Relaxed structures from a DFT study of a free-standing (10-10) film of 8 cation layers cut from α (corundum, R-3c) Al2O3; indexed on a 4.8 × 4.8 × 13.0 Å cell, 2×1 cell, bare, doped with 1 Y for Al per 123 Å² cell

They can include metastable forms, forms that only their symmetry keeps from distorting, and reference structures, such as a clean host or a free molecule. Many lattices were held, and may come from another functional. Learned potentials proposed many of the starting structures, and made any amorphous part.

A film (63 Al, 96 O and 1 Y atoms), relaxed in r2SCAN+rVV10:
160
Lattice="9.4992 0 0 0 12.9631 0 0 0 25.8" pbc="T T F"
O 2.326 2.614 7.004
O 7.138 9.127 7.085
O 6.382 5.799 7.742
Al 2.335 1.068 7.842
Al 1.271 3.77 7.775
O 3.116 12.256 7.752
O 8.923 3.442 7.934
Al 7.16 7.556 7.867
Al 8.218 10.255 7.851
O 1.23 5.552 7.964
O 0.558 9.922 7.984
O 8.279 12.027 8.01
O 5.417 0.998 8.215
O 4.095 7.483 8.202
O 0.648 0.985 8.296
Al 7.41 4.369 8.277
O 8.85 7.497 8.307
Al 2.084 10.837 8.309
Al 6.918 0.114 8.485
Al 2.589 6.6 8.466
Al 5.112 6.135 9.165
Al 4.386 12.606 9.167
O 6.304 3.406 9.327
O 3.466 5.321 9.306
O 3.176 9.838 9.35
O 6.044 11.802 9.325
O 3.299 1.226 9.408
Al 9.42 2.319 9.411
Al 0.046 6.252 9.413
O 6.209 7.704 9.436
O 7.952 1.122 9.528
Al 4.892 2.262 9.528
O 1.54 3.252 9.497
O 1.551 7.605 9.517
Al 4.624 8.74 9.517
Al 0.086 8.808 9.464
Al 9.467 12.728 9.453
O 8.047 5.341 9.57
O 7.964 9.748 9.604
O 1.458 11.808 9.6
Al 2.469 4.534 10.659
Al 7.021 11.049 10.715
O 0.673 1.086 10.779
O 5.567 1.19 10.826
Al 2.328 1.907 10.84
O 3.884 3.231 10.791
O 8.554 3.197 10.839
O 3.961 7.648 10.804
O 8.804 7.593 10.793
O 5.638 9.708 10.794
Al 7.196 4.598 10.921
O 0.828 5.453 10.888
O 5.59 5.471 10.885
Al 7.167 8.435 10.868
O 0.942 9.674 10.893
O 3.931 11.923 10.856
O 8.661 11.909 10.945
Al 7.199 1.905 11.005
Al 2.338 8.404 10.976
Al 2.311 11.078 10.963
O 1.617 3.289 11.893
O 6.478 3.291 12.089
Al 0.035 4.104 12.113
Al 4.829 4.119 12.141
O 3.076 9.75 12.107
O 7.807 9.721 12.119
Al 4.744 10.575 12.149
Al 9.49 0.219 12.248
Al 4.773 0.262 12.171
O 3.343 5.359 12.162
Al 4.766 6.734 12.154
Al 9.485 6.744 12.233
Al 9.424 10.56 12.222
O 6.169 11.881 12.176
O 3.123 1.051 12.275
O 8.11 5.408 12.277
O 6.406 7.578 12.345
O 1.388 11.879 12.283
O 7.877 1.081 12.449
O 1.616 7.559 12.4
O 0.79 5.357 13.417
O 4.003 11.881 13.379
O 5.511 5.441 13.46
O 3.776 7.543 13.538
O 8.734 11.856 13.511
O 0.915 1.041 13.614
Al 2.415 6.232 13.561
Al 7.12 8.887 13.608
Al 2.388 12.779 13.598
O 5.738 1.061 13.659
Al 7.123 2.412 13.67
O 4.434 3.242 13.673
O 8.794 3.219 13.734
Al 7.127 6.256 13.678
O 8.547 7.546 13.67
Al 2.287 8.885 13.654
O 0.667 9.718 13.725
O 5.445 9.68 13.692
Al 7.101 12.691 13.664
Y 2.453 2.744 13.766
Al 4.687 11.045 14.813
Al 0 1.847 14.944
Al 4.78 4.536 14.939
Al 9.485 4.664 14.854
O 3.034 5.218 14.938
O 1.537 7.544 14.909
O 6.294 7.495 14.927
Al 4.694 8.366 14.86
O 3.316 9.756 14.93
O 3.302 0.957 14.956
O 7.929 0.996 15.001
O 7.996 9.728 15.014
Al 0.045 11.033 14.964
O 6.307 11.764 15.004
O 1.701 11.861 15.046
O 6.302 3.228 15.12
O 7.87 5.315 15.082
Al 9.376 8.423 15.122
Al 4.934 1.868 15.154
O 1.113 3.35 15.307
O 3.823 3.185 16.179
O 3.814 7.599 16.203
O 0.835 9.697 16.242
O 0.914 1.129 16.296
O 0.787 5.484 16.337
Al 6.987 10.69 16.289
O 3.935 11.78 16.32
Al 2.411 0.198 16.407
Al 7.236 4.196 16.426
O 5.646 5.259 16.398
Al 2.261 6.795 16.44
Al 2.462 10.626 16.365
O 8.58 11.722 16.408
Al 2.204 4.213 16.504
O 8.389 7.682 16.518
O 5.558 9.545 16.455
O 5.838 1.136 16.567
Al 6.752 6.837 16.633
Al 7.503 0.355 16.722
O 8.503 3.003 16.789
Al 9.239 6.435 17.411
Al 4.955 12.8 17.358
O 2.996 5.526 17.507
Al 4.451 8.583 17.5
O 1.73 11.913 17.531
Al 0.277 2.09 17.615
O 6.463 11.925 17.624
O 7.745 5.542 17.666
O 3.589 0.894 17.839
O 2.936 9.496 17.838
O 1.811 3.039 17.941
Al 4.69 5.429 17.944
O 1.124 7.457 17.89
Al 3.645 2.667 17.959
Al 1.095 9.227 18.013
Al 0.038 11.875 17.983
O 5.462 7.173 18.066
O 8.784 0.62 18.152
O 4.708 3.839 18.684
O 0.015 10.324 18.796
